Relaxed structures from a DFT study of these cases:
- a 2-atom Al cluster on Al(111)
- a single Al adatom on Al(111)
- a 3-atom Al cluster on Al(111)
- a 4-atom Al cluster on Al(111)
- a 5-atom Al cluster on Al(111)
- a 6-atom Al cluster on Al(111)

They can include metastable forms and reference structures, such as a clean host or a free molecule. Learned potentials proposed many of the starting structures, and made any amorphous part.

A slab (Al67), relaxed in PBEsol with the first 32 atoms held:
67
Lattice="11.3542 0 0 5.6771 9.833 0 0 0 25.558" pbc="T T F"
Al 1.419 0.819 2.012
Al 4.258 0.819 2.012
Al 7.096 0.819 2.012
Al 9.935 0.819 2.012
Al 2.838 3.277 2.012
Al 5.677 3.277 2.012
Al 8.516 3.277 2.012
Al 11.354 3.277 2.012
Al 4.258 5.735 2.012
Al 7.096 5.735 2.012
Al 9.935 5.735 2.012
Al 12.773 5.735 2.012
Al 5.677 8.194 2.012
Al 8.516 8.194 2.012
Al 11.354 8.194 2.012
Al 14.193 8.194 2.012
Al 2.838 1.639 4.33
Al 5.677 1.639 4.33
Al 8.516 1.639 4.33
Al 11.354 1.639 4.33
Al 4.258 4.097 4.33
Al 7.096 4.097 4.33
Al 9.935 4.097 4.33
Al 12.773 4.097 4.33
Al 5.677 6.556 4.33
Al 8.516 6.556 4.33
Al 11.354 6.556 4.33
Al 14.193 6.556 4.33
Al 7.096 9.014 4.33
Al 9.935 9.014 4.33
Al 12.773 9.014 4.33
Al 15.613 9.014 4.33
Al 0.006 0.004 6.615
Al 2.837 0.001 6.615
Al 5.675 0.002 6.606
Al 8.516 0.011 6.618
Al 1.418 2.451 6.614
Al 4.25 2.458 6.627
Al 7.095 2.465 6.625
Al 9.929 2.462 6.62
Al 5.706 4.9 6.593
Al 8.51 4.915 6.624
Al 11.346 4.912 6.62
Al 14.153 4.891 6.59
Al 7.093 7.382 6.628
Al 9.932 7.376 6.607
Al 15.615 7.42 6.592
Al 12.778 7.372 6.655
Al 4.229 5.747 8.699
Al 1.412 0.821 8.945
Al 4.24 0.814 8.938
Al 7.08 0.834 8.949
Al 9.939 0.841 8.938
Al 8.525 3.273 8.942
Al 11.338 3.264 8.94
Al 9.919 5.743 8.95
Al 8.512 8.213 8.939
Al 11.337 8.205 8.933
Al 5.665 3.228 8.987
Al 2.811 3.274 8.971
Al 12.705 5.707 8.996
Al 7.141 5.772 8.982
Al 5.663 8.214 8.979
Al 14.181 8.273 8.989
Al 5.462 5.058 10.949
Al 14.354 6.48 10.961
Al 4.23 5.758 13.185

A slab (Al68), relaxed in r2SCAN+rVV10 with the first 32 atoms held:
68
Lattice="11.284 0 0 5.642 9.7722 0 0 0 25.4" pbc="T T F"
Al 1.41 0.814 2
Al 4.232 0.814 2
Al 7.052 0.814 2
Al 9.874 0.814 2
Al 2.821 3.257 2
Al 5.642 3.257 2
Al 8.463 3.257 2
Al 11.284 3.257 2
Al 4.232 5.7 2
Al 7.052 5.7 2
Al 9.874 5.7 2
Al 12.694 5.7 2
Al 5.642 8.143 2
Al 8.463 8.143 2
Al 11.284 8.143 2
Al 14.105 8.143 2
Al 2.821 1.629 4.303
Al 5.642 1.629 4.303
Al 8.463 1.629 4.303
Al 11.284 1.629 4.303
Al 4.232 4.072 4.303
Al 7.052 4.072 4.303
Al 9.874 4.072 4.303
Al 12.694 4.072 4.303
Al 5.642 6.515 4.303
Al 8.463 6.515 4.303
Al 11.284 6.515 4.303
Al 14.105 6.515 4.303
Al 7.052 8.958 4.303
Al 9.874 8.958 4.303
Al 12.694 8.958 4.303
Al 15.516 8.958 4.303
Al 0.001 -0.001 6.568
Al 2.827 0.004 6.578
Al 4.232 2.438 6.579
Al 7.039 2.442 6.579
Al 9.9 2.453 6.604
Al 12.679 2.453 6.588
Al 2.823 4.887 6.57
Al 5.618 4.874 6.583
Al 8.478 4.879 6.576
Al 11.291 4.86 6.605
Al 4.246 7.321 6.61
Al 9.869 7.345 6.579
Al 12.702 7.325 6.561
Al 7.052 7.359 6.583
Al 11.29 9.769 6.571
Al 14.113 9.768 6.56
Al 8.446 3.191 8.848
Al 7.087 5.683 8.77
Al 9.923 5.753 8.848
Al 1.411 0.829 8.886
Al 4.23 0.818 8.898
Al 7.048 0.787 8.872
Al 9.877 0.798 8.875
Al 5.607 3.226 8.949
Al 2.811 3.252 8.887
Al 4.194 5.695 8.945
Al 12.711 5.708 8.879
Al 14.095 8.15 8.862
Al 5.629 8.18 8.943
Al 8.474 8.194 8.948
Al 11.307 8.165 8.873
Al 11.295 3.253 9.05
Al 7.074 4.082 11.038
Al 8.466 6.496 11.038
Al 9.763 4.141 11.053
Al 5.785 6.435 11.052

A slab (Al68), relaxed in r2SCAN+rVV10 with the first 32 atoms held:
68
Lattice="11.284 0 0 5.642 9.7722 0 0 0 25.4" pbc="T T F"
Al 1.41 0.814 2
Al 4.232 0.814 2
Al 7.052 0.814 2
Al 9.874 0.814 2
Al 2.821 3.257 2
Al 5.642 3.257 2
Al 8.463 3.257 2
Al 11.284 3.257 2
Al 4.232 5.7 2
Al 7.052 5.7 2
Al 9.874 5.7 2
Al 12.694 5.7 2
Al 5.642 8.143 2
Al 8.463 8.143 2
Al 11.284 8.143 2
Al 14.105 8.143 2
Al 2.821 1.629 4.303
Al 5.642 1.629 4.303
Al 8.463 1.629 4.303
Al 11.284 1.629 4.303
Al 4.232 4.072 4.303
Al 7.052 4.072 4.303
Al 9.874 4.072 4.303
Al 12.694 4.072 4.303
Al 5.642 6.515 4.303
Al 8.463 6.515 4.303
Al 11.284 6.515 4.303
Al 14.105 6.515 4.303
Al 7.052 8.958 4.303
Al 9.874 8.958 4.303
Al 12.694 8.958 4.303
Al 15.516 8.958 4.303
Al 4.233 2.427 6.547
Al 0.013 0.004 6.593
Al 2.803 0.011 6.613
Al 5.665 0.011 6.613
Al 8.454 0.003 6.594
Al 7.083 2.426 6.565
Al 12.666 2.426 6.563
Al 9.874 2.465 6.56
Al 5.655 4.921 6.569
Al 8.453 4.899 6.589
Al 11.297 4.9 6.588
Al 14.094 4.922 6.57
Al 7.05 7.321 6.594
Al 9.875 7.334 6.577
Al 12.7 7.322 6.595
Al 15.517 7.337 6.575
Al 2.788 3.238 8.7
Al 5.678 3.242 8.701
Al 4.235 0.775 8.894
Al 9.876 0.813 8.879
Al 8.492 3.258 8.861
Al 11.259 3.257 8.859
Al 4.236 5.737 8.88
Al 9.878 5.703 8.89
Al 8.463 8.132 8.895
Al 11.291 8.131 8.896
Al 5.642 8.162 8.891
Al 14.11 8.162 8.892
Al 1.383 0.801 9.033
Al 7.083 0.803 9.037
Al 7.084 5.723 9.026
Al 12.674 5.719 9.029
Al 2.871 1.889 11.01
Al 5.585 1.901 11.012
Al 2.889 4.592 10.998
Al 5.608 4.604 10.999

A slab (Al68), relaxed in r2SCAN+rVV10 with the first 32 atoms held:
68
Lattice="11.284 0 0 5.642 9.7722 0 0 0 25.4" pbc="T T F"
Al 1.41 0.814 2
Al 4.232 0.814 2
Al 7.052 0.814 2
Al 9.874 0.814 2
Al 2.821 3.257 2
Al 5.642 3.257 2
Al 8.463 3.257 2
Al 11.284 3.257 2
Al 4.232 5.7 2
Al 7.052 5.7 2
Al 9.874 5.7 2
Al 12.694 5.7 2
Al 5.642 8.143 2
Al 8.463 8.143 2
Al 11.284 8.143 2
Al 14.105 8.143 2
Al 2.821 1.629 4.303
Al 5.642 1.629 4.303
Al 8.463 1.629 4.303
Al 11.284 1.629 4.303
Al 4.232 4.072 4.303
Al 7.052 4.072 4.303
Al 9.874 4.072 4.303
Al 12.694 4.072 4.303
Al 5.642 6.515 4.303
Al 8.463 6.515 4.303
Al 11.284 6.515 4.303
Al 14.105 6.515 4.303
Al 7.052 8.958 4.303
Al 9.874 8.958 4.303
Al 12.694 8.958 4.303
Al 15.516 8.958 4.303
Al 1.41 2.443 6.576
Al 4.248 2.428 6.595
Al 7.053 2.443 6.569
Al 9.857 2.428 6.595
Al 5.646 4.889 6.57
Al 8.458 4.889 6.57
Al 11.289 4.908 6.595
Al 14.1 4.908 6.595
Al 4.231 7.329 6.569
Al 7.052 7.324 6.57
Al 9.874 7.329 6.569
Al 12.695 7.332 6.591
Al 8.485 9.766 6.595
Al 11.287 9.771 6.592
Al 14.102 9.771 6.592
Al 16.904 9.766 6.595
Al 1.41 0.75 8.828
Al 2.877 3.29 8.828
Al 11.227 3.29 8.829
Al 7.053 0.812 8.903
Al 5.669 3.27 8.884
Al 8.436 3.27 8.884
Al 4.255 5.718 8.884
Al 7.052 5.701 8.889
Al 9.849 5.718 8.883
Al 5.639 8.114 8.884
Al 8.466 8.114 8.883
Al 11.286 8.145 8.902
Al 14.103 8.145 8.903
Al 4.278 0.788 8.99
Al 9.827 0.788 8.991
Al 12.695 5.755 8.99
Al 2.81 1.635 11.008
Al 11.296 1.636 11.008
Al 12.694 4.059 11.008
Al 1.412 2.444 13.069

A slab (Al68), relaxed in RPBE with the first 32 atoms held:
68
Lattice="11.4993 0 0 5.7497 9.9587 0 0 0 25.8846" pbc="T T F"
Al 1.437 0.83 2.038
Al 4.313 0.83 2.038
Al 7.187 0.83 2.038
Al 10.062 0.83 2.038
Al 2.875 3.319 2.038
Al 5.75 3.319 2.038
Al 8.624 3.319 2.038
Al 11.499 3.319 2.038
Al 4.313 5.809 2.038
Al 7.187 5.809 2.038
Al 10.062 5.809 2.038
Al 12.936 5.809 2.038
Al 5.75 8.298 2.038
Al 8.625 8.298 2.038
Al 11.499 8.298 2.038
Al 14.374 8.298 2.038
Al 2.875 1.66 4.385
Al 5.75 1.66 4.385
Al 8.625 1.66 4.385
Al 11.499 1.66 4.385
Al 4.313 4.15 4.385
Al 7.187 4.15 4.385
Al 10.062 4.15 4.385
Al 12.936 4.15 4.385
Al 5.75 6.639 4.385
Al 8.625 6.639 4.385
Al 11.499 6.639 4.385
Al 14.374 6.639 4.385
Al 7.187 9.129 4.385
Al 10.062 9.129 4.385
Al 12.936 9.129 4.385
Al 15.812 9.129 4.385
Al 2.882 0 6.681
Al 4.316 2.484 6.681
Al 7.171 2.49 6.691
Al 10.085 2.5 6.715
Al 12.918 2.501 6.693
Al 2.877 4.982 6.674
Al 5.719 4.964 6.7
Al 8.644 4.968 6.694
Al 11.502 4.955 6.715
Al 4.328 7.46 6.719
Al 7.185 7.503 6.7
Al 10.054 7.483 6.691
Al 12.946 7.463 6.66
Al 5.749 9.955 6.674
Al 11.509 9.953 6.667
Al 14.384 9.954 6.66
Al 7.226 5.787 8.908
Al 1.437 0.846 9.016
Al 4.312 0.83 9.024
Al 7.182 0.796 9.001
Al 10.07 0.813 9.011
Al 8.603 3.238 9.005
Al 2.86 3.311 9.016
Al 12.955 5.811 9.011
Al 10.122 5.868 9.005
Al 11.526 8.32 9.001
Al 14.368 8.302 8.999
Al 5.709 3.28 9.116
Al 4.267 5.798 9.103
Al 5.737 8.343 9.103
Al 8.638 8.353 9.116
Al 11.514 3.311 9.218
Al 7.202 4.156 11.218
Al 9.942 4.218 11.236
Al 5.893 6.556 11.217
Al 8.626 6.623 11.218

A slab (Al68), relaxed in PBEsol with the first 32 atoms held:
68
Lattice="11.3542 0 0 5.6771 9.833 0 0 0 25.558" pbc="T T F"
Al 1.419 0.819 2.012
Al 4.258 0.819 2.012
Al 7.096 0.819 2.012
Al 9.935 0.819 2.012
Al 2.838 3.277 2.012
Al 5.677 3.277 2.012
Al 8.516 3.277 2.012
Al 11.354 3.277 2.012
Al 4.258 5.735 2.012
Al 7.096 5.735 2.012
Al 9.935 5.735 2.012
Al 12.773 5.735 2.012
Al 5.677 8.194 2.012
Al 8.516 8.194 2.012
Al 11.354 8.194 2.012
Al 14.193 8.194 2.012
Al 2.838 1.639 4.33
Al 5.677 1.639 4.33
Al 8.516 1.639 4.33
Al 11.354 1.639 4.33
Al 4.258 4.097 4.33
Al 7.096 4.097 4.33
Al 9.935 4.097 4.33
Al 12.773 4.097 4.33
Al 5.677 6.556 4.33
Al 8.516 6.556 4.33
Al 11.354 6.556 4.33
Al 14.193 6.556 4.33
Al 7.096 9.014 4.33
Al 9.935 9.014 4.33
Al 12.773 9.014 4.33
Al 15.613 9.014 4.33
Al 2.845 0.002 6.607
Al 4.259 2.452 6.607
Al 7.08 2.455 6.61
Al 9.96 2.466 6.634
Al 12.758 2.468 6.617
Al 2.839 4.919 6.6
Al 5.649 4.902 6.614
Al 8.534 4.906 6.607
Al 11.361 4.892 6.635
Al 4.271 7.367 6.641
Al 7.095 7.407 6.614
Al 9.93 7.391 6.61
Al 12.781 7.37 6.591
Al 5.676 9.832 6.599
Al 11.363 9.828 6.6
Al 14.201 9.829 6.591
Al 7.134 5.715 8.796
Al 1.42 0.834 8.92
Al 4.256 0.821 8.932
Al 7.09 0.792 8.913
Al 9.94 0.805 8.919
Al 8.497 3.204 8.884
Al 2.826 3.27 8.92
Al 12.788 5.739 8.92
Al 9.989 5.79 8.883
Al 11.375 8.214 8.913
Al 14.186 8.198 8.906
Al 5.638 3.244 8.993
Al 4.216 5.726 8.987
Al 5.664 8.235 8.986
Al 8.525 8.246 8.993
Al 11.37 3.269 9.089
Al 7.117 4.104 11.072
Al 9.823 4.163 11.083
Al 5.823 6.472 11.075
Al 8.521 6.535 11.072

A slab (Al68), relaxed in RPBE with the first 32 atoms held:
68
Lattice="11.4993 0 0 5.7497 9.9587 0 0 0 25.8846" pbc="T T F"
Al 1.437 0.83 2.038
Al 4.313 0.83 2.038
Al 7.187 0.83 2.038
Al 10.062 0.83 2.038
Al 2.875 3.319 2.038
Al 5.75 3.319 2.038
Al 8.624 3.319 2.038
Al 11.499 3.319 2.038
Al 4.313 5.809 2.038
Al 7.187 5.809 2.038
Al 10.062 5.809 2.038
Al 12.936 5.809 2.038
Al 5.75 8.298 2.038
Al 8.625 8.298 2.038
Al 11.499 8.298 2.038
Al 14.374 8.298 2.038
Al 2.875 1.66 4.385
Al 5.75 1.66 4.385
Al 8.625 1.66 4.385
Al 11.499 1.66 4.385
Al 4.313 4.15 4.385
Al 7.187 4.15 4.385
Al 10.062 4.15 4.385
Al 12.936 4.15 4.385
Al 5.75 6.639 4.385
Al 8.625 6.639 4.385
Al 11.499 6.639 4.385
Al 14.374 6.639 4.385
Al 7.187 9.129 4.385
Al 10.062 9.129 4.385
Al 12.936 9.129 4.385
Al 15.812 9.129 4.385
Al 5.751 0 6.693
Al 8.623 0 6.692
Al 1.437 2.49 6.69
Al 4.326 2.47 6.704
Al 7.187 2.492 6.662
Al 10.048 2.47 6.704
Al 5.754 4.982 6.662
Al 8.62 4.982 6.661
Al 11.509 5.001 6.704
Al 14.364 5.001 6.703
Al 4.314 7.468 6.662
Al 7.187 7.465 6.662
Al 10.06 7.468 6.662
Al 12.937 7.471 6.693
Al 8.648 9.957 6.704
Al 17.225 9.957 6.704
Al 1.438 0.749 8.975
Al 7.187 0.829 9.028
Al 5.781 3.332 9.003
Al 8.593 3.332 9.003
Al 2.945 3.361 8.975
Al 11.429 3.361 8.975
Al 4.338 5.83 9.003
Al 7.187 5.809 9.009
Al 10.036 5.83 9.003
Al 5.744 8.266 9.003
Al 8.63 8.266 9.003
Al 11.5 8.299 9.028
Al 14.373 8.299 9.028
Al 4.369 0.797 9.158
Al 10.005 0.797 9.157
Al 12.937 5.875 9.157
Al 2.859 1.669 11.173
Al 11.514 1.669 11.173
Al 12.937 4.132 11.173
Al 12.936 2.49 13.281

A slab (Al68), relaxed in PBEsol with the first 32 atoms held:
68
Lattice="11.3542 0 0 5.6771 9.833 0 0 0 25.558" pbc="T T F"
Al 1.419 0.819 2.012
Al 4.258 0.819 2.012
Al 7.096 0.819 2.012
Al 9.935 0.819 2.012
Al 2.838 3.277 2.012
Al 5.677 3.277 2.012
Al 8.516 3.277 2.012
Al 11.354 3.277 2.012
Al 4.258 5.735 2.012
Al 7.096 5.735 2.012
Al 9.935 5.735 2.012
Al 12.773 5.735 2.012
Al 5.677 8.194 2.012
Al 8.516 8.194 2.012
Al 11.354 8.194 2.012
Al 14.193 8.194 2.012
Al 2.838 1.639 4.33
Al 5.677 1.639 4.33
Al 8.516 1.639 4.33
Al 11.354 1.639 4.33
Al 4.258 4.097 4.33
Al 7.096 4.097 4.33
Al 9.935 4.097 4.33
Al 12.773 4.097 4.33
Al 5.677 6.556 4.33
Al 8.516 6.556 4.33
Al 11.354 6.556 4.33
Al 14.193 6.556 4.33
Al 7.096 9.014 4.33
Al 9.935 9.014 4.33
Al 12.773 9.014 4.33
Al 15.613 9.014 4.33
Al 4.275 2.442 6.623
Al 9.918 2.442 6.623
Al 1.419 2.458 6.603
Al 7.096 2.46 6.596
Al 5.681 4.919 6.597
Al 8.511 4.919 6.596
Al 11.36 4.94 6.623
Al 14.187 4.94 6.623
Al 4.259 7.374 6.596
Al 7.096 7.37 6.597
Al 9.934 7.374 6.596
Al 12.774 7.379 6.618
Al 8.539 9.827 6.622
Al 11.358 9.831 6.618
Al 14.189 9.831 6.618
Al 17.008 9.827 6.623
Al 1.419 0.748 8.86
Al 7.096 0.817 8.937
Al 2.9 3.314 8.859
Al 5.704 3.288 8.92
Al 8.489 3.288 8.92
Al 11.292 3.313 8.86
Al 7.096 5.736 8.922
Al 4.28 5.754 8.92
Al 9.912 5.754 8.919
Al 5.673 8.166 8.919
Al 8.52 8.166 8.919
Al 11.356 8.195 8.937
Al 14.191 8.195 8.937
Al 4.311 0.789 9.027
Al 9.882 0.789 9.028
Al 12.774 5.797 9.028
Al 2.827 1.646 11.034
Al 11.366 1.646 11.034
Al 12.774 4.084 11.034
Al 1.419 2.458 13.102

A slab (Al69), relaxed in r2SCAN+rVV10 with the first 32 atoms held:
69
Lattice="11.284 0 0 5.642 9.7722 0 0 0 25.4" pbc="T T F"
Al 1.41 0.814 2
Al 4.232 0.814 2
Al 7.052 0.814 2
Al 9.874 0.814 2
Al 2.821 3.257 2
Al 5.642 3.257 2
Al 8.463 3.257 2
Al 11.284 3.257 2
Al 4.232 5.7 2
Al 7.052 5.7 2
Al 9.874 5.7 2
Al 12.694 5.7 2
Al 5.642 8.143 2
Al 8.463 8.143 2
Al 11.284 8.143 2
Al 14.105 8.143 2
Al 2.821 1.629 4.303
Al 5.642 1.629 4.303
Al 8.463 1.629 4.303
Al 11.284 1.629 4.303
Al 4.232 4.072 4.303
Al 7.052 4.072 4.303
Al 9.874 4.072 4.303
Al 12.694 4.072 4.303
Al 5.642 6.515 4.303
Al 8.463 6.515 4.303
Al 11.284 6.515 4.303
Al 14.105 6.515 4.303
Al 7.052 8.958 4.303
Al 9.874 8.958 4.303
Al 12.694 8.958 4.303
Al 15.516 8.958 4.303
Al 2.832 0.004 6.592
Al 11.262 0.01 6.606
Al 1.404 2.428 6.579
Al 4.255 2.43 6.591
Al 9.86 2.42 6.603
Al 7.055 2.45 6.58
Al 2.83 4.9 6.58
Al 5.644 4.876 6.591
Al 8.46 4.889 6.559
Al 11.281 4.89 6.553
Al 7.042 7.336 6.556
Al 9.871 7.332 6.56
Al 15.495 7.343 6.606
Al 12.709 7.354 6.604
Al 11.28 9.767 6.58
Al 14.117 9.766 6.607
Al 2.805 3.267 8.788
Al 11.242 3.305 8.844
Al 12.633 5.713 8.846
Al 1.428 0.763 8.883
Al 7.059 0.811 8.906
Al 8.45 3.266 8.876
Al 4.285 5.711 8.883
Al 7.071 5.712 8.864
Al 9.84 5.72 8.864
Al 5.639 8.145 8.869
Al 8.461 8.122 8.866
Al 11.27 8.151 8.876
Al 4.263 0.783 8.968
Al 5.685 3.246 8.965
Al 9.867 0.824 9.05
Al 14.093 8.145 9.055
Al 12.662 4.09 11.042
Al 2.822 1.703 11.063
Al 11.407 1.729 11.08
Al 4.171 4.034 11.063
Al 14.082 6.356 11.082

A slab (Al69), relaxed in r2SCAN+rVV10 with the first 32 atoms held:
69
Lattice="11.284 0 0 5.642 9.7722 0 0 0 25.4" pbc="T T F"
Al 1.41 0.814 2
Al 4.232 0.814 2
Al 7.052 0.814 2
Al 9.874 0.814 2
Al 2.821 3.257 2
Al 5.642 3.257 2
Al 8.463 3.257 2
Al 11.284 3.257 2
Al 4.232 5.7 2
Al 7.052 5.7 2
Al 9.874 5.7 2
Al 12.694 5.7 2
Al 5.642 8.143 2
Al 8.463 8.143 2
Al 11.284 8.143 2
Al 14.105 8.143 2
Al 2.821 1.629 4.303
Al 5.642 1.629 4.303
Al 8.463 1.629 4.303
Al 11.284 1.629 4.303
Al 4.232 4.072 4.303
Al 7.052 4.072 4.303
Al 9.874 4.072 4.303
Al 12.694 4.072 4.303
Al 5.642 6.515 4.303
Al 8.463 6.515 4.303
Al 11.284 6.515 4.303
Al 14.105 6.515 4.303
Al 7.052 8.958 4.303
Al 9.874 8.958 4.303
Al 12.694 8.958 4.303
Al 15.516 8.958 4.303
Al 9.873 7.307 6.526
Al 2.801 0.041 6.572
Al 5.663 0.04 6.572
Al 8.457 0.016 6.591
Al 11.29 0.016 6.591
Al 1.409 2.436 6.595
Al 7.054 2.437 6.595
Al 9.874 2.447 6.582
Al 4.232 2.461 6.573
Al 5.65 4.891 6.594
Al 8.441 4.892 6.624
Al 11.307 4.892 6.624
Al 14.097 4.891 6.594
Al 7.015 7.305 6.577
Al 12.732 7.305 6.577
Al 15.515 7.347 6.567
Al 8.429 8.127 8.684
Al 11.316 8.125 8.684
Al 9.874 0.814 8.903
Al 4.233 0.853 8.87
Al 8.462 3.244 8.908
Al 11.286 3.243 8.908
Al 2.827 3.266 8.897
Al 5.638 3.266 8.896
Al 9.874 5.644 8.886
Al 4.232 5.697 8.887
Al 5.615 8.142 8.873
Al 14.131 8.142 8.873
Al 1.371 0.838 9.04
Al 7.094 0.838 9.039
Al 12.744 5.673 9.05
Al 7.004 5.674 9.05
Al 8.498 6.741 10.984
Al 11.252 6.74 10.984
Al 8.499 9.509 10.97
Al 11.252 9.508 10.97
Al 9.875 8.121 12.816

A slab (Al69), relaxed in RPBE with the first 32 atoms held:
69
Lattice="11.4993 0 0 5.7497 9.9587 0 0 0 25.8846" pbc="T T F"
Al 1.437 0.83 2.038
Al 4.313 0.83 2.038
Al 7.187 0.83 2.038
Al 10.062 0.83 2.038
Al 2.875 3.319 2.038
Al 5.75 3.319 2.038
Al 8.624 3.319 2.038
Al 11.499 3.319 2.038
Al 4.313 5.809 2.038
Al 7.187 5.809 2.038
Al 10.062 5.809 2.038
Al 12.936 5.809 2.038
Al 5.75 8.298 2.038
Al 8.625 8.298 2.038
Al 11.499 8.298 2.038
Al 14.374 8.298 2.038
Al 2.875 1.66 4.385
Al 5.75 1.66 4.385
Al 8.625 1.66 4.385
Al 11.499 1.66 4.385
Al 4.313 4.15 4.385
Al 7.187 4.15 4.385
Al 10.062 4.15 4.385
Al 12.936 4.15 4.385
Al 5.75 6.639 4.385
Al 8.625 6.639 4.385
Al 11.499 6.639 4.385
Al 14.374 6.639 4.385
Al 7.187 9.129 4.385
Al 10.062 9.129 4.385
Al 12.936 9.129 4.385
Al 15.812 9.129 4.385
Al 2.885 0.008 6.7
Al 11.473 0.011 6.719
Al 4.339 2.474 6.708
Al 7.189 2.498 6.683
Al 10.048 2.466 6.717
Al 12.925 2.473 6.699
Al 5.748 4.966 6.7
Al 8.618 4.981 6.657
Al 11.496 4.982 6.666
Al 14.383 4.999 6.699
Al 7.171 7.478 6.656
Al 10.057 7.474 6.657
Al 12.951 7.494 6.718
Al 15.789 7.487 6.719
Al 11.493 9.954 6.683
Al 14.389 9.95 6.72
Al 2.855 3.331 8.925
Al 1.452 0.766 9.036
Al 7.197 0.824 9.036
Al 8.609 3.328 9.013
Al 11.447 3.376 9.009
Al 4.374 5.829 9.036
Al 7.204 5.821 8.997
Al 10.022 5.832 8.99
Al 12.862 5.827 9.009
Al 5.737 8.306 9.011
Al 8.623 8.279 8.996
Al 11.484 8.309 9.013
Al 4.348 0.796 9.132
Al 5.797 3.306 9.131
Al 10.049 0.842 9.237
Al 14.358 8.304 9.237
Al 2.885 1.731 11.231
Al 4.255 4.105 11.231
Al 12.913 4.164 11.226
Al 11.641 1.753 11.274
Al 14.364 6.471 11.274

A slab (Al69), relaxed in PBEsol with the first 32 atoms held:
69
Lattice="11.3542 0 0 5.6771 9.833 0 0 0 25.558" pbc="T T F"
Al 1.419 0.819 2.012
Al 4.258 0.819 2.012
Al 7.096 0.819 2.012
Al 9.935 0.819 2.012
Al 2.838 3.277 2.012
Al 5.677 3.277 2.012
Al 8.516 3.277 2.012
Al 11.354 3.277 2.012
Al 4.258 5.735 2.012
Al 7.096 5.735 2.012
Al 9.935 5.735 2.012
Al 12.773 5.735 2.012
Al 5.677 8.194 2.012
Al 8.516 8.194 2.012
Al 11.354 8.194 2.012
Al 14.193 8.194 2.012
Al 2.838 1.639 4.33
Al 5.677 1.639 4.33
Al 8.516 1.639 4.33
Al 11.354 1.639 4.33
Al 4.258 4.097 4.33
Al 7.096 4.097 4.33
Al 9.935 4.097 4.33
Al 12.773 4.097 4.33
Al 5.677 6.556 4.33
Al 8.516 6.556 4.33
Al 11.354 6.556 4.33
Al 14.193 6.556 4.33
Al 7.096 9.014 4.33
Al 9.935 9.014 4.33
Al 12.773 9.014 4.33
Al 15.613 9.014 4.33
Al 2.85 0.005 6.621
Al 11.329 0.008 6.639
Al 4.284 2.443 6.622
Al 9.919 2.435 6.636
Al 12.762 2.442 6.611
Al 7.099 2.466 6.609
Al 5.679 4.905 6.621
Al 8.51 4.919 6.59
Al 11.348 4.92 6.583
Al 14.202 4.935 6.611
Al 7.082 7.383 6.588
Al 9.93 7.379 6.59
Al 12.786 7.401 6.636
Al 15.592 7.393 6.639
Al 11.35 9.827 6.609
Al 14.205 9.826 6.639
Al 2.818 3.29 8.815
Al 1.434 0.761 8.916
Al 7.104 0.815 8.941
Al 8.503 3.284 8.921
Al 11.306 3.33 8.885
Al 7.111 5.745 8.907
Al 4.316 5.752 8.916
Al 9.9 5.756 8.905
Al 12.705 5.752 8.886
Al 5.666 8.2 8.922
Al 8.515 8.177 8.907
Al 11.342 8.202 8.921
Al 4.293 0.789 9.013
Al 5.721 3.263 9.013
Al 9.921 0.828 9.104
Al 14.178 8.202 9.104
Al 2.84 1.714 11.089
Al 11.484 1.733 11.114
Al 4.194 4.058 11.089
Al 12.741 4.116 11.082
Al 14.176 6.396 11.114

A slab (Al69), relaxed in RPBE with the first 32 atoms held:
69
Lattice="11.4993 0 0 5.7497 9.9587 0 0 0 25.8846" pbc="T T F"
Al 1.437 0.83 2.038
Al 4.313 0.83 2.038
Al 7.187 0.83 2.038
Al 10.062 0.83 2.038
Al 2.875 3.319 2.038
Al 5.75 3.319 2.038
Al 8.624 3.319 2.038
Al 11.499 3.319 2.038
Al 4.313 5.809 2.038
Al 7.187 5.809 2.038
Al 10.062 5.809 2.038
Al 12.936 5.809 2.038
Al 5.75 8.298 2.038
Al 8.625 8.298 2.038
Al 11.499 8.298 2.038
Al 14.374 8.298 2.038
Al 2.875 1.66 4.385
Al 5.75 1.66 4.385
Al 8.625 1.66 4.385
Al 11.499 1.66 4.385
Al 4.313 4.15 4.385
Al 7.187 4.15 4.385
Al 10.062 4.15 4.385
Al 12.936 4.15 4.385
Al 5.75 6.639 4.385
Al 8.625 6.639 4.385
Al 11.499 6.639 4.385
Al 14.374 6.639 4.385
Al 7.187 9.129 4.385
Al 10.062 9.129 4.385
Al 12.936 9.129 4.385
Al 15.812 9.129 4.385
Al 10.062 7.445 6.635
Al 2.85 0.048 6.689
Al 5.774 0.048 6.689
Al 8.617 0.017 6.697
Al 11.507 0.017 6.697
Al 4.312 2.505 6.675
Al 7.194 2.48 6.697
Al 10.062 2.491 6.685
Al 12.93 2.48 6.697
Al 5.761 4.981 6.699
Al 8.599 4.987 6.736
Al 11.524 4.987 6.737
Al 14.363 4.981 6.698
Al 7.143 7.438 6.683
Al 12.981 7.438 6.682
Al 15.812 7.489 6.67
Al 8.582 8.271 8.814
Al 11.543 8.271 8.814
Al 10.062 0.822 9.045
Al 4.312 0.876 9.026
Al 2.877 3.322 9.029
Al 5.748 3.322 9.029
Al 8.621 3.293 9.044
Al 11.503 3.293 9.044
Al 10.062 5.727 9.038
Al 4.312 5.801 9.025
Al 5.723 8.293 9.012
Al 14.401 8.293 9.012
Al 1.39 0.852 9.215
Al 7.234 0.852 9.215
Al 7.128 5.766 9.227
Al 12.996 5.766 9.226
Al 8.665 9.668 11.139
Al 11.459 9.669 11.139
Al 8.662 6.865 11.151
Al 11.461 6.865 11.151
Al 10.062 8.256 13.04
